Relaxed crystal structures

Mn2AsP (P-6m2), relaxed in r2SCAN:
{"group": "P-6m2", "cell": {"a": 3.564, "c": 5.678}, "sites": [["Mn", "2g", 0, 0, 0.2364], ["P", "1c", "1/3", "2/3", 0], ["As", "1f", "2/3", "1/3", 0.5]]}

MoMnP (Pnma), relaxed in r2SCAN:
{"group": "Pnma", "cell": {"a": 5.845, "b": 3.699, "c": 7.053}, "sites": [["Mo", "4c", 0.0412, 0.25, 0.6687], ["Mn", "4c", 0.1385, 0.25, 0.0543], ["P", "4c", 0.7524, 0.25, 0.1336]]}

Mo3Mn4P4 (Amm2), relaxed in r2SCAN:
{"group": "Amm2", "cell": {"a": 3.312, "b": 7.338, "c": 12.542}, "sites": [["Mo", "2a", 0, 0, 0], ["Mo", "4d", 0, 0.2023, 0.2035], ["Mn", "2a", 0, 0, 0.4547], ["Mn", "2b", 0.5, 0, 0.6575], ["Mn", "4e", 0.5, 0.2015, 0.8678], ["P", "2a", 0, 0, 0.798], ["P", "2b", 0.5, 0, 0.2892], ["P", "4e", 0.5, 0.2384, 0.0542]]}

Mn4AsP3 (P-6m2), relaxed in r2SCAN:
{"group": "P-6m2", "cell": {"a": 6.989, "c": 2.939}, "sites": [["Mn", "1a", 0, 0, 0], ["Mn", "3j", 0.4884, 0.5116, 0], ["As", "1f", "2/3", "1/3", 0.5], ["P", "3k", 0.1674, 0.8326, 0.5]]}

Mn2AsP (R3m), relaxed in r2SCAN:
{"group": "R3m", "cell": {"a": 3.98, "c": 18.405}, "sites": [["Mn", "3a", 0, 0, 0], ["As", "3a", 0, 0, 0.134], ["Mn", "3a", 0, 0, 0.5194], ["P", "3a", 0, 0, 0.6474]]}

Mn2BiP (P63/mmc), relaxed in r2SCAN:
{"group": "P6_3/mmc", "cell": {"a": 3.84, "c": 12.008}, "sites": [["Mn", "4f", "1/3", "2/3", 0.0911], ["P", "2a", 0, 0, 0], ["Bi", "2d", "1/3", "2/3", 0.75]]}

Mn2AsP (Pmmn), relaxed in r2SCAN:
{"group": "Pmmn", "origin": 2, "cell": {"a": 3.608, "b": 5.742, "c": 6.127}, "sites": [["Mn", "4e", 0.25, 0.9995, 0.7782], ["P", "2a", 0.25, 0.25, 0.0921], ["As", "2b", 0.25, 0.75, 0.417]]}

Mn2AsP (Pmma), relaxed in r2SCAN:
{"group": "Pmma", "cell": {"a": 5.592, "b": 3.652, "c": 6.31}, "sites": [["Mn", "2a", 0, 0, 0], ["Mn", "2d", 0, 0.5, 0.5], ["P", "2e", 0.25, 0, 0.3325], ["As", "2f", 0.25, 0.5, 0.8337]]}
